Relaxed surfaces of CsTaN2 (I-42d)

Miller indices refer to the conventional cell with roughly a = 6.2 Å, c = 8.8 Å. A slab's termination, or an adsorbate's site, needn't be the most stable one. Unless it was free, the lattice is the bulk crystal's, which may come from another functional.

A (101) slab (6 Cs, 12 N and 6 Ta atoms), relaxed in r2SCAN with the first 8 atoms held:
24
Lattice="6.2125 0 0 -3.1062 5.3999 0 0 0 30.3547" pbc="T T F"
Ta 3.106 1.826 13.272
N 1.553 2.903 13.661
N 2.805 0.03 13.907
N 4.659 2.556 14.153
Ta 0 3.633 14.542
Cs 0 0.039 15.813
N 0.301 3.643 16.448
Cs 3.106 1.846 17.083
Ta 0.159 0.022 8.234
N 4.838 0.9 8.812
N 3.229 3.69 8.92
N 1.629 0.898 8.971
Ta 3.262 1.825 9.467
Cs 0.132 3.633 10.372
N 3.389 1.8 11.329
Cs 0.038 0.038 12.034
Ta -0.011 3.55 18.386
N -0.421 1.741 18.892
N -1.481 4.676 18.879
N 1.548 4.128 19.357
Ta 3.061 5.367 19.667
Cs 3.034 1.565 20.769
N 0.211 0.23 21.482
Cs -0.08 3.313 21.991

A (100) slab (8 Cs, 16 N and 8 Ta atoms), relaxed in r2SCAN with the first 14 atoms held:
32
Lattice="6.2125 0 0 0 8.8341 0 0 0 28.8049" pbc="T T F"
N 1.553 5.521 12.548
Cs 3.106 0 12.849
Cs 0 2.209 12.849
Ta 3.106 4.417 12.849
Ta 0 6.626 12.849
N 4.659 5.521 13.15
N 2.805 3.313 14.402
N 0.301 7.73 14.402
N 4.659 1.104 15.655
Ta 0 0 15.956
Ta 3.106 2.209 15.956
Cs 0 4.417 15.956
Cs 3.106 6.626 15.956
N 1.553 1.104 16.257
Cs 3.166 7.758 7.801
N 0.178 7.597 8.427
N 4.647 1.179 9.389
Ta 3.157 2.226 9.724
Cs 0.024 4.964 9.755
Ta 0.021 8.826 9.756
N 1.712 1.085 9.897
N 3.405 3.257 11.292
N 5.928 7.812 11.374
N 3.391 3.395 17.431
N 5.913 7.674 17.513
N 1.394 5.502 18.908
Ta 3.085 4.409 19.049
Cs 3.082 0.547 19.05
Ta 6.161 6.643 19.081
N 4.672 5.596 19.416
N 2.929 3.18 20.378
Cs 6.153 3.341 21.004

A (101) slab (12 Cs, 24 N and 12 Ta atoms), relaxed in r2SCAN with the first 22 atoms held:
48
Lattice="6.2296 0 0 -0.0342 10.7701 0 0 0 31.6251" pbc="T T F"
Cs 3.132 5.365 12.637
Cs 0 10.75 12.637
N 6.105 3.308 13.272
N 2.973 8.693 13.272
Cs 3.149 1.772 13.907
Cs 0.017 7.157 13.907
Ta 0.034 3.564 15.177
Ta 3.132 8.949 15.177
N 1.742 4.373 15.566
N 4.839 9.758 15.566
N 4.857 4.721 15.813
N 1.725 10.106 15.813
N 6.122 1.853 16.059
N 2.99 7.239 16.059
Ta 3.149 5.356 16.448
Ta 0.017 10.741 16.448
Cs 3.166 1.762 17.718
Cs 0.034 7.147 17.718
N 3.007 5.09 18.353
N 6.105 10.475 18.353
Cs 0.051 3.554 18.989
Cs 3.149 8.939 18.989
Cs 0.01 0.995 8.161
N 3.02 1.688 8.335
Cs 3.155 4.784 8.677
Ta 3.108 1.658 10.169
Ta -0.009 7.123 10.176
N 4.882 2.385 10.605
N 1.733 7.607 10.662
N 1.705 2.911 10.772
N 5.869 5.381 10.781
N 4.94 8.288 10.887
N 2.776 10.635 10.941
Ta -0.011 3.507 11.351
Ta 3.109 8.84 11.376
Ta 3.042 5.385 20.241
Ta -0.029 10.734 20.267
N 1.726 0.642 20.721
N 4.905 1.244 20.728
N 4.802 6.148 20.691
N 1.591 6.662 20.654
N 2.742 3.723 21.067
N 5.878 8.974 21.174
Ta 3.152 1.82 21.439
Ta 6.193 7.146 21.438
Cs 2.869 9.426 22.967
N 3.188 1.517 23.242
Cs 0.071 2.434 23.373

A (101) slab (12 Cs, 24 N and 12 Ta atoms), relaxed in r2SCAN with the first 22 atoms held:
48
Lattice="6.2296 0 0 -0.0342 10.7701 0 0 0 31.6251" pbc="T T F"
Cs 3.132 5.365 12.637
Cs 0 10.75 12.637
N 6.105 3.308 13.272
N 2.973 8.693 13.272
Cs 3.149 1.772 13.907
Cs 0.017 7.157 13.907
Ta 0.034 3.564 15.177
Ta 3.132 8.949 15.177
N 1.742 4.373 15.566
N 4.839 9.758 15.566
N 4.857 4.721 15.813
N 1.725 10.106 15.813
N 6.122 1.853 16.059
N 2.99 7.239 16.059
Ta 3.149 5.356 16.448
Ta 0.017 10.741 16.448
Cs 3.166 1.762 17.718
Cs 0.034 7.147 17.718
N 3.007 5.09 18.353
N 6.105 10.475 18.353
Cs 0.051 3.554 18.989
Cs 3.149 8.939 18.989
Cs 0.029 0.856 8.216
N 3.021 1.703 8.347
Cs 3.141 4.753 8.65
Ta 3.129 1.643 10.179
Ta -0.017 7.09 10.172
N 4.928 2.316 10.62
N 1.717 7.585 10.679
N 1.754 2.906 10.83
N 5.866 5.339 10.75
N 4.922 8.246 10.883
N 2.766 10.608 10.902
Ta 0.009 3.477 11.35
Ta 3.099 8.818 11.372
Ta 3.051 5.374 20.242
Ta -0.023 10.722 20.268
N 1.737 0.625 20.72
N 4.911 1.226 20.746
N 4.815 6.123 20.689
N 1.611 6.654 20.674
N 2.748 3.702 21.049
N 5.877 8.963 21.16
Ta 3.154 1.807 21.439
Ta 6.199 7.135 21.435
Cs 2.958 9.39 22.95
N 3.181 1.518 23.249
Cs 0.079 2.452 23.375

A (112) slab (8 Cs, 16 N and 8 Ta atoms), relaxed in r2SCAN with the first 14 atoms held:
32
Lattice="6.2296 0 0 0 8.7857 0 0 0 28.839" pbc="T T F"
N 1.708 0.885 12.56
N 4.822 1.311 12.56
Ta 0 0 12.711
Ta 3.115 2.196 12.711
Cs 0 4.393 12.711
Cs 3.115 6.589 12.711
N 2.973 3.082 14.419
N 6.088 7.9 14.419
N 4.839 5.278 15.675
N 1.725 5.704 15.675
Cs 3.132 0 15.826
Cs 0.017 2.196 15.826
Ta 3.132 4.393 15.826
Ta 0.017 6.589 15.826
Cs 2.981 7.642 7.655
N 6.091 7.898 8.351
N 1.503 5.446 9.392
N 4.448 5.453 9.407
Ta 2.976 4.353 9.576
Ta 6.092 6.59 9.612
Cs 6.189 1.705 9.655
N 2.944 3.504 11.267
N 6.081 7.445 11.349
N 3.001 3.382 17.44
N 6.125 7.559 17.532
N 4.664 1.069 19.036
Ta 3.021 2.229 18.986
Cs 3.014 6.063 18.974
Ta 6.135 8.742 19.018
N 1.389 1.056 19.051
N 3.024 3.373 20.399
Cs 6.136 3.22 20.97

A (301) slab (24 Cs, 48 N and 24 Ta atoms), relaxed in r2SCAN with the first 34 atoms held:
96
Lattice="6.2125 0 0 0 27.2208 0 0 0 28.477" pbc="T T F"
N 2.805 12.181 12.222
N 5.911 25.791 12.222
Cs 3.106 6.451 12.474
Cs 0 20.061 12.474
N 4.659 9.745 12.937
N 1.553 23.355 12.937
Ta 0 8.601 12.978
Ta 3.106 22.211 12.978
N 3.407 2.871 13.23
N 0.301 16.481 13.23
N 1.553 9.607 13.524
Ta 3.106 10.751 13.482
N 4.659 23.218 13.524
Ta 0 24.362 13.482
Cs 0 12.901 13.986
Cs 3.106 26.512 13.986
N 5.911 7.171 14.239
N 2.805 20.782 14.239
Cs 0 1.441 14.491
Cs 3.106 15.052 14.491
Ta 3.106 3.592 14.995
N 1.553 4.735 14.953
Ta 0 17.202 14.995
N 4.659 18.346 14.953
N 3.407 11.472 15.247
N 0.301 25.082 15.247
N 4.659 4.598 15.54
Ta 0 5.742 15.499
N 1.553 18.208 15.54
Ta 3.106 19.352 15.499
Cs 3.106 7.892 16.003
Cs 0 21.502 16.003
N 2.805 2.162 16.255
N 5.911 15.772 16.255
Cs 0.467 14.024 8.247
Cs 3.221 9.512 8.401
N 6.196 8.702 8.48
Cs 0.199 2.59 8.598
Ta 3.338 5.133 8.906
N 2.113 6.518 9.05
Ta 0.042 18.665 8.974
Cs 3.222 26.347 9.088
N 5.054 5.744 9.249
N 3.198 12.796 9.222
N 4.654 19.641 9.167
N 0.192 26.48 9.292
Ta 0.272 7.185 9.455
N 1.515 19.753 9.466
Ta 3.142 20.73 9.49
Cs 0.089 23.505 9.979
N 2.9 3.745 10.131
N 6.158 17.271 10.144
Cs 0.063 11.046 10.444
N 4.78 1.315 10.888
Ta 3.213 13.565 10.911
Ta 0.059 0.022 10.967
N 1.741 14.868 10.982
N 3.371 21.478 11.148
N 1.734 1.028 11.276
N 0.281 7.766 11.282
N 4.919 14.507 11.312
Ta 3.2 2.244 11.403
Ta 0.141 15.748 11.454
Cs 3.214 17.69 11.69
Cs 0.033 4.359 11.978
Cs 3.139 23.594 16.499
Cs 0.108 10.264 16.788
Ta 3.248 12.205 17.023
Ta 0.094 25.71 17.074
N 1.812 13.446 17.165
N 3.387 20.187 17.195
N 4.84 26.925 17.201
N 0.265 6.475 17.329
Ta 3.166 0.71 17.51
N 4.848 13.085 17.495
Ta 0.107 14.388 17.566
N 1.674 26.639 17.589
Cs 3.17 16.908 18.033
N 3.052 10.682 18.333
N 6.007 24.208 18.346
Cs 3.195 4.448 18.498
Ta 0.036 7.223 18.987
N 4.621 8.2 19.011
Ta 3.378 20.768 19.022
N 3.299 1.474 19.185
N 1.948 22.209 19.228
N 1.548 8.312 19.31
N 0.091 15.158 19.255
Cs 0.116 1.607 19.389
N 5.22 21.435 19.427
Ta 3.149 9.288 19.503
Ta 0.232 22.82 19.571
Cs 3.305 25.363 19.879
N 3.09 19.251 19.997
Cs 0.115 18.441 20.076
Cs 3.573 13.929 20.23
